Relaxed surfaces of Pd3Au3Zn2Al4 (P4/mmm)

Miller indices refer to the conventional cell with roughly a = 4.4 Å, c = 18.6 Å. A slab's termination, or an adsorbate's site, needn't be the most stable one. Unless it was free, the lattice is the bulk crystal's, which may come from another functional.

A (116) slab with H added as an adsorbate (Al32Au24HPd24Zn16), relaxed in r2SCAN with the first 48 atoms held:
97
Lattice="6.2264 0 0 0 26.2872 0 0 0 20.9752" pbc="T T F"
Al 1.554 2.055 5.899
Al 4.673 2.055 5.899
Al 1.542 6.446 5.929
Al 4.684 6.446 5.929
Zn 1.556 10.782 5.924
Zn 4.671 10.782 5.924
Au 3.113 12.982 5.949
Zn 1.559 15.148 5.863
Zn 4.667 15.148 5.863
Al 1.547 19.549 5.868
Al 4.68 19.549 5.868
Al 1.549 23.949 5.887
Al 4.677 23.949 5.887
Au 3.113 4.235 5.975
Au 3.113 8.576 5.955
Au 3.113 17.39 5.968
Au 3.113 21.749 5.951
Au 3.113 26.143 5.961
Pd 0 4.241 6.099
Pd 0 8.553 6.078
Pd 0 12.982 6.097
Pd 0 17.41 6.084
Pd 0 21.752 6.06
Pd 0 26.145 6.069
Au 0 2.041 8.144
Pd 3.113 2.04 8.143
Au 0 6.422 8.143
Pd 3.113 6.36 8.08
Au 0 10.802 8.142
Pd 3.113 10.802 8.142
Zn 1.557 12.968 8.117
Zn 4.67 12.968 8.117
Au 0 15.182 8.142
Al 1.557 17.34 8.108
Al 4.67 17.34 8.108
Au 0 19.563 8.141
Pd 3.113 19.564 8.142
Al 1.557 21.747 8.134
Al 4.67 21.747 8.134
Au 0 23.946 8.142
Pd 3.113 23.946 8.142
Al 1.557 4.264 8.176
Al 4.67 4.264 8.176
Zn 1.557 8.636 8.167
Zn 4.67 8.636 8.167
Pd 3.113 15.244 8.204
Al 1.557 26.144 8.15
Al 4.67 26.144 8.15
Au 3.111 13.063 10.242
Pd 0.001 17.409 10.232
Au 3.119 4.226 10.316
Pd 6.203 4.178 10.254
Zn 4.696 6.461 10.32
Au 3.114 8.628 10.28
Pd 6.211 8.639 10.269
Zn 1.536 10.829 10.31
Zn 4.69 10.846 10.318
Pd 0.003 13.14 10.253
Au 3.109 17.421 10.292
Au 3.112 21.782 10.321
Pd 6.224 21.792 10.274
Au 3.111 26.143 10.313
Pd 6.224 26.144 10.279
Al 1.537 2.061 10.392
Al 4.686 2.052 10.4
Zn 1.533 6.45 10.38
Al 1.546 15.223 10.373
Al 4.681 15.221 10.372
Al 1.537 19.599 10.381
Al 4.688 19.596 10.382
Al 1.538 23.966 10.398
Al 4.685 23.966 10.398
Pd 3.102 2.01 12.393
Pd 3.176 6.497 12.397
Pd 3.099 10.929 12.357
Pd 3.117 15.215 12.411
Pd 3.111 19.586 12.428
Pd 3.111 23.972 12.445
Au 0.006 2.028 12.547
Zn 1.57 8.702 12.501
Zn 4.666 8.76 12.467
Au 0.017 10.928 12.519
Al 1.576 13.033 12.502
Al 4.652 13.02 12.497
Zn 4.656 4.204 12.58
Zn 1.553 4.293 12.565
Au 0.048 6.519 12.563
Au 6.225 15.231 12.554
Al 1.564 17.406 12.561
Al 4.661 17.409 12.562
Au 0 19.6 12.562
Al 1.57 21.782 12.596
Al 4.654 21.783 12.592
Au 6.224 23.968 12.569
Al 1.566 26.158 12.598
Al 4.653 26.162 12.6
H 4.613 5.971 13.345

A (116) slab with H added as an adsorbate (Al32Au24HPd24Zn16), relaxed in r2SCAN with the first 48 atoms held:
97
Lattice="6.2264 0 0 0 26.2872 0 0 0 20.9752" pbc="T T F"
Al 1.554 2.055 5.899
Al 4.673 2.055 5.899
Al 1.542 6.446 5.929
Al 4.684 6.446 5.929
Zn 1.556 10.782 5.924
Zn 4.671 10.782 5.924
Au 3.113 12.982 5.949
Zn 1.559 15.148 5.863
Zn 4.667 15.148 5.863
Al 1.547 19.549 5.868
Al 4.68 19.549 5.868
Al 1.549 23.949 5.887
Al 4.677 23.949 5.887
Au 3.113 4.235 5.975
Au 3.113 8.576 5.955
Au 3.113 17.39 5.968
Au 3.113 21.749 5.951
Au 3.113 26.143 5.961
Pd 0 4.241 6.099
Pd 0 8.553 6.078
Pd 0 12.982 6.097
Pd 0 17.41 6.084
Pd 0 21.752 6.06
Pd 0 26.145 6.069
Au 0 2.041 8.144
Pd 3.113 2.04 8.143
Au 0 6.422 8.143
Pd 3.113 6.36 8.08
Au 0 10.802 8.142
Pd 3.113 10.802 8.142
Zn 1.557 12.968 8.117
Zn 4.67 12.968 8.117
Au 0 15.182 8.142
Al 1.557 17.34 8.108
Al 4.67 17.34 8.108
Au 0 19.563 8.141
Pd 3.113 19.564 8.142
Al 1.557 21.747 8.134
Al 4.67 21.747 8.134
Au 0 23.946 8.142
Pd 3.113 23.946 8.142
Al 1.557 4.264 8.176
Al 4.67 4.264 8.176
Zn 1.557 8.636 8.167
Zn 4.67 8.636 8.167
Pd 3.113 15.244 8.204
Al 1.557 26.144 8.15
Al 4.67 26.144 8.15
Au 3.113 13.064 10.24
Pd 0 17.404 10.236
Pd 0.001 4.176 10.288
Au 3.113 4.16 10.291
Zn 1.559 6.428 10.32
Zn 4.668 6.428 10.319
Pd 0 8.646 10.254
Au 3.114 8.599 10.305
Zn 1.55 10.826 10.312
Zn 4.677 10.826 10.312
Pd 0 13.127 10.251
Au 3.113 17.415 10.293
Pd 0 21.786 10.271
Au 3.113 21.772 10.326
Pd 0 26.134 10.277
Au 3.114 26.119 10.306
Al 1.531 2.039 10.411
Al 4.697 2.039 10.411
Al 1.541 15.217 10.37
Al 4.685 15.217 10.37
Al 1.536 19.592 10.381
Al 4.691 19.592 10.381
Al 1.538 23.954 10.403
Al 4.689 23.954 10.403
Pd 3.114 1.979 12.389
Pd 3.114 6.504 12.394
Pd 3.113 10.923 12.37
Pd 3.113 15.207 12.405
Pd 3.113 19.58 12.427
Pd 3.113 23.963 12.449
Au 0 6.507 12.455
Zn 1.546 8.716 12.492
Zn 4.681 8.717 12.492
Au 0 10.926 12.501
Al 1.576 13.021 12.498
Al 4.65 13.02 12.498
Au 0 2.044 12.58
Zn 1.548 4.301 12.594
Zn 4.68 4.302 12.591
Au 0 15.222 12.554
Al 1.566 17.4 12.562
Al 4.66 17.4 12.562
Au 0 19.593 12.565
Al 1.567 21.777 12.598
Al 4.66 21.778 12.598
Au 0.001 23.967 12.578
Al 1.564 26.157 12.598
Al 4.664 26.157 12.598
H 3.105 5.16 13.458

A (116) slab with H added as an adsorbate (Al32Au24HPd24Zn16), relaxed in r2SCAN with the first 48 atoms held:
97
Lattice="6.2264 0 0 0 26.2872 0 0 0 20.9752" pbc="T T F"
Al 1.554 2.055 5.899
Al 4.673 2.055 5.899
Al 1.542 6.446 5.929
Al 4.684 6.446 5.929
Zn 1.556 10.782 5.924
Zn 4.671 10.782 5.924
Au 3.113 12.982 5.949
Zn 1.559 15.148 5.863
Zn 4.667 15.148 5.863
Al 1.547 19.549 5.868
Al 4.68 19.549 5.868
Al 1.549 23.949 5.887
Al 4.677 23.949 5.887
Au 3.113 4.235 5.975
Au 3.113 8.576 5.955
Au 3.113 17.39 5.968
Au 3.113 21.749 5.951
Au 3.113 26.143 5.961
Pd 0 4.241 6.099
Pd 0 8.553 6.078
Pd 0 12.982 6.097
Pd 0 17.41 6.084
Pd 0 21.752 6.06
Pd 0 26.145 6.069
Au 0 2.041 8.144
Pd 3.113 2.04 8.143
Au 0 6.422 8.143
Pd 3.113 6.36 8.08
Au 0 10.802 8.142
Pd 3.113 10.802 8.142
Zn 1.557 12.968 8.117
Zn 4.67 12.968 8.117
Au 0 15.182 8.142
Al 1.557 17.34 8.108
Al 4.67 17.34 8.108
Au 0 19.563 8.141
Pd 3.113 19.564 8.142
Al 1.557 21.747 8.134
Al 4.67 21.747 8.134
Au 0 23.946 8.142
Pd 3.113 23.946 8.142
Al 1.557 4.264 8.176
Al 4.67 4.264 8.176
Zn 1.557 8.636 8.167
Zn 4.67 8.636 8.167
Pd 3.113 15.244 8.204
Al 1.557 26.144 8.15
Al 4.67 26.144 8.15
Au 3.114 13.067 10.245
Pd 6.225 17.405 10.234
Pd 0.018 4.19 10.256
Au 3.118 4.251 10.329
Zn 1.529 6.469 10.325
Pd 0.012 8.646 10.27
Au 3.105 8.644 10.274
Zn 1.539 10.842 10.314
Zn 4.691 10.838 10.307
Pd 0.005 13.131 10.254
Au 3.12 17.42 10.291
Pd 0.002 21.788 10.273
Au 3.113 21.778 10.323
Au 3.115 26.14 10.31
Pd 6.221 26.137 10.272
Al 1.543 2.054 10.392
Al 4.686 2.067 10.39
Zn 4.695 6.475 10.391
Al 1.545 15.222 10.375
Al 4.684 15.219 10.376
Al 1.538 19.593 10.381
Al 4.691 19.595 10.383
Al 1.539 23.965 10.396
Al 4.686 23.96 10.396
Pd 3.125 2.019 12.396
Pd 3.048 6.446 12.41
Pd 3.127 10.939 12.352
Pd 3.111 15.209 12.414
Pd 3.113 19.579 12.429
Pd 3.111 23.968 12.444
Au 6.214 2.008 12.539
Zn 4.657 8.678 12.48
Zn 1.59 8.758 12.494
Au 6.219 10.901 12.506
Al 1.567 13.017 12.497
Al 4.664 13.023 12.497
Zn 1.548 4.211 12.566
Zn 4.666 4.276 12.6
Au 6.19 6.435 12.573
Au 0.003 15.228 12.56
Al 1.569 17.403 12.566
Al 4.661 17.402 12.565
Au 0.002 19.595 12.562
Al 1.573 21.777 12.593
Al 4.655 21.778 12.594
Au 0.002 23.964 12.566
Al 1.576 26.162 12.595
Al 4.651 26.15 12.593
H 1.617 7.018 13.348

A (116) slab with H added as an adsorbate (Al32Au24HPd24Zn16), relaxed in r2SCAN with the first 48 atoms held:
97
Lattice="6.2264 0 0 0 26.2872 0 0 0 20.9752" pbc="T T F"
Al 1.554 2.055 5.899
Al 4.673 2.055 5.899
Al 1.542 6.446 5.929
Al 4.684 6.446 5.929
Zn 1.556 10.782 5.924
Zn 4.671 10.782 5.924
Au 3.113 12.982 5.949
Zn 1.559 15.148 5.863
Zn 4.667 15.148 5.863
Al 1.547 19.549 5.868
Al 4.68 19.549 5.868
Al 1.549 23.949 5.887
Al 4.677 23.949 5.887
Au 3.113 4.235 5.975
Au 3.113 8.576 5.955
Au 3.113 17.39 5.968
Au 3.113 21.749 5.951
Au 3.113 26.143 5.961
Pd 0 4.241 6.099
Pd 0 8.553 6.078
Pd 0 12.982 6.097
Pd 0 17.41 6.084
Pd 0 21.752 6.06
Pd 0 26.145 6.069
Au 0 2.041 8.144
Pd 3.113 2.04 8.143
Au 0 6.422 8.143
Pd 3.113 6.36 8.08
Au 0 10.802 8.142
Pd 3.113 10.802 8.142
Zn 1.557 12.968 8.117
Zn 4.67 12.968 8.117
Au 0 15.182 8.142
Al 1.557 17.34 8.108
Al 4.67 17.34 8.108
Au 0 19.563 8.141
Pd 3.113 19.564 8.142
Al 1.557 21.747 8.134
Al 4.67 21.747 8.134
Au 0 23.946 8.142
Pd 3.113 23.946 8.142
Al 1.557 4.264 8.176
Al 4.67 4.264 8.176
Zn 1.557 8.636 8.167
Zn 4.67 8.636 8.167
Pd 3.113 15.244 8.204
Al 1.557 26.144 8.15
Al 4.67 26.144 8.15
Pd 0 8.621 10.247
Au 3.113 13.048 10.247
Pd 0 13.12 10.248
Pd 0 17.387 10.226
Pd 0 26.109 10.236
Pd 0.001 4.112 10.333
Au 3.114 4.249 10.277
Zn 1.53 6.447 10.344
Zn 4.698 6.447 10.344
Au 3.114 8.667 10.279
Zn 1.526 10.83 10.316
Zn 4.701 10.83 10.316
Au 3.113 17.398 10.297
Pd 0 21.776 10.284
Au 3.113 21.757 10.319
Al 1.572 2.054 10.407
Al 4.655 2.054 10.406
Al 1.54 15.204 10.372
Al 4.687 15.204 10.372
Al 1.536 19.576 10.379
Al 4.691 19.576 10.38
Al 1.549 23.95 10.392
Al 4.677 23.95 10.392
Au 3.113 26.154 10.352
Pd 3.114 6.529 12.322
Pd 3.114 10.878 12.36
Pd 3.113 15.178 12.398
Pd 3.114 19.548 12.422
Pd 3.114 23.934 12.443
Au 0.001 1.957 12.504
Pd 3.115 1.977 12.52
Au 0.002 6.408 12.538
Zn 1.529 8.645 12.496
Zn 4.699 8.644 12.496
Au 0 10.875 12.519
Al 1.572 12.983 12.495
Al 4.655 12.983 12.495
Zn 1.592 4.288 12.606
Zn 4.631 4.291 12.609
Au 0 15.186 12.565
Al 1.559 17.37 12.565
Al 4.668 17.371 12.565
Au 0.001 19.564 12.559
Al 1.578 21.744 12.596
Al 4.649 21.744 12.596
Au 0 23.923 12.56
Al 1.567 26.106 12.6
Al 4.661 26.108 12.601
H 3.112 3.48 13.458

A (116) slab with CO added as an adsorbate (Al32Au24COPd24Zn16), relaxed in r2SCAN with the first 48 atoms held:
98
Lattice="6.2264 0 0 0 26.2872 0 0 0 20.9752" pbc="T T F"
Al 1.554 2.055 5.899
Al 4.673 2.055 5.899
Al 1.542 6.446 5.929
Al 4.684 6.446 5.929
Zn 1.556 10.782 5.924
Zn 4.671 10.782 5.924
Au 3.113 12.982 5.949
Zn 1.559 15.148 5.863
Zn 4.667 15.148 5.863
Al 1.547 19.549 5.868
Al 4.68 19.549 5.868
Al 1.549 23.949 5.887
Al 4.677 23.949 5.887
Au 3.113 4.235 5.975
Au 3.113 8.576 5.955
Au 3.113 17.39 5.968
Au 3.113 21.749 5.951
Au 3.113 26.143 5.961
Pd 0 4.241 6.099
Pd 0 8.553 6.078
Pd 0 12.982 6.097
Pd 0 17.41 6.084
Pd 0 21.752 6.06
Pd 0 26.145 6.069
Au 0 2.041 8.144
Pd 3.113 2.04 8.143
Au 0 6.422 8.143
Pd 3.113 6.36 8.08
Au 0 10.802 8.142
Pd 3.113 10.802 8.142
Zn 1.557 12.968 8.117
Zn 4.67 12.968 8.117
Au 0 15.182 8.142
Al 1.557 17.34 8.108
Al 4.67 17.34 8.108
Au 0 19.563 8.141
Pd 3.113 19.564 8.142
Al 1.557 21.747 8.134
Al 4.67 21.747 8.134
Au 0 23.946 8.142
Pd 3.113 23.946 8.142
Al 1.557 4.264 8.176
Al 4.67 4.264 8.176
Zn 1.557 8.636 8.167
Zn 4.67 8.636 8.167
Pd 3.113 15.244 8.204
Al 1.557 26.144 8.15
Al 4.67 26.144 8.15
Pd 0 4.191 10.198
Pd 0 8.614 10.238
Au 3.113 13.073 10.238
Pd 0 17.425 10.234
Zn 1.619 6.474 10.34
Zn 4.607 6.474 10.34
Au 3.113 8.674 10.316
Zn 1.516 10.853 10.315
Zn 4.71 10.853 10.315
Pd 0 13.151 10.26
Au 3.113 17.433 10.295
Pd 0 21.803 10.268
Au 3.113 21.793 10.329
Pd 0 26.15 10.293
Au 3.113 26.151 10.301
Al 1.544 2.07 10.393
Al 4.682 2.07 10.393
Au 3.113 4.254 10.392
Al 1.543 15.234 10.371
Al 4.684 15.234 10.371
Al 1.537 19.61 10.377
Al 4.69 19.61 10.377
Al 1.536 23.976 10.4
Al 4.69 23.976 10.4
Pd 3.113 10.956 12.34
Pd 3.113 2.048 12.401
Au 0 6.475 12.396
Pd 3.113 15.242 12.41
Pd 3.113 19.603 12.422
Pd 3.113 23.977 12.444
Au 0 2.003 12.549
Zn 1.493 4.269 12.549
Zn 4.733 4.269 12.549
Zn 1.493 8.783 12.454
Zn 4.733 8.783 12.454
Au 0 10.993 12.542
Al 1.591 13.061 12.509
Al 4.636 13.061 12.509
Pd 3.113 6.619 12.601
Au 0 15.256 12.556
Al 1.563 17.43 12.563
Al 4.663 17.43 12.563
Au 0 19.616 12.565
Al 1.562 21.799 12.594
Al 4.665 21.799 12.594
Au 0 23.99 12.579
Al 1.598 26.172 12.603
Al 4.629 26.172 12.603
C 3.113 6.684 14.519
O 3.112 6.695 15.659

A (116) slab with CO added as an adsorbate (Al32Au24COPd24Zn16), relaxed in r2SCAN with the first 48 atoms held:
98
Lattice="6.2264 0 0 0 26.2872 0 0 0 20.9752" pbc="T T F"
Al 1.554 2.055 5.899
Al 4.673 2.055 5.899
Al 1.542 6.446 5.929
Al 4.684 6.446 5.929
Zn 1.556 10.782 5.924
Zn 4.671 10.782 5.924
Au 3.113 12.982 5.949
Zn 1.559 15.148 5.863
Zn 4.667 15.148 5.863
Al 1.547 19.549 5.868
Al 4.68 19.549 5.868
Al 1.549 23.949 5.887
Al 4.677 23.949 5.887
Au 3.113 4.235 5.975
Au 3.113 8.576 5.955
Au 3.113 17.39 5.968
Au 3.113 21.749 5.951
Au 3.113 26.143 5.961
Pd 0 4.241 6.099
Pd 0 8.553 6.078
Pd 0 12.982 6.097
Pd 0 17.41 6.084
Pd 0 21.752 6.06
Pd 0 26.145 6.069
Au 0 2.041 8.144
Pd 3.113 2.04 8.143
Au 0 6.422 8.143
Pd 3.113 6.36 8.08
Au 0 10.802 8.142
Pd 3.113 10.802 8.142
Zn 1.557 12.968 8.117
Zn 4.67 12.968 8.117
Au 0 15.182 8.142
Al 1.557 17.34 8.108
Al 4.67 17.34 8.108
Au 0 19.563 8.141
Pd 3.113 19.564 8.142
Al 1.557 21.747 8.134
Al 4.67 21.747 8.134
Au 0 23.946 8.142
Pd 3.113 23.946 8.142
Al 1.557 4.264 8.176
Al 4.67 4.264 8.176
Zn 1.557 8.636 8.167
Zn 4.67 8.636 8.167
Pd 3.113 15.244 8.204
Al 1.557 26.144 8.15
Al 4.67 26.144 8.15
Pd 0.001 4.162 10.238
Pd 6.209 8.667 10.248
Pd 6.221 17.421 10.237
Au 3.111 4.218 10.321
Zn 1.522 6.467 10.342
Zn 4.696 6.455 10.343
Au 3.12 8.64 10.293
Zn 1.56 10.826 10.349
Zn 4.631 10.843 10.263
Pd 0.057 13.112 10.278
Au 3.112 13.056 10.306
Al 4.701 15.216 10.335
Au 3.123 17.428 10.296
Pd 0.006 21.791 10.275
Au 3.108 21.792 10.325
Au 3.116 26.135 10.305
Pd 6.222 26.127 10.274
Al 1.536 2.045 10.397
Al 4.687 2.049 10.395
Al 1.545 15.256 10.35
Al 1.541 19.603 10.381
Al 4.689 19.612 10.379
Al 1.536 23.966 10.402
Al 4.69 23.962 10.401
Pd 3.104 6.419 12.338
Pd 3.111 2.023 12.397
Au 6.106 10.819 12.427
Al 4.732 13.061 12.443
Pd 3.143 15.245 12.353
Pd 3.117 19.618 12.433
Pd 3.114 23.984 12.448
Au 6.22 2.024 12.541
Au 6.217 6.402 12.53
Zn 1.53 8.585 12.466
Zn 4.657 8.562 12.529
Pd 3.117 10.807 12.498
Al 1.504 13.123 12.463
Zn 1.558 4.263 12.602
Zn 4.656 4.262 12.611
Au 6.214 15.312 12.567
Al 1.578 17.444 12.566
Al 4.652 17.456 12.577
Au 0.002 19.627 12.562
Al 1.573 21.803 12.606
Al 4.656 21.804 12.603
Au 0 23.98 12.579
Al 1.575 26.17 12.596
Al 4.648 26.169 12.6
C 2.323 12.051 14.006
O 2.435 11.83 15.143
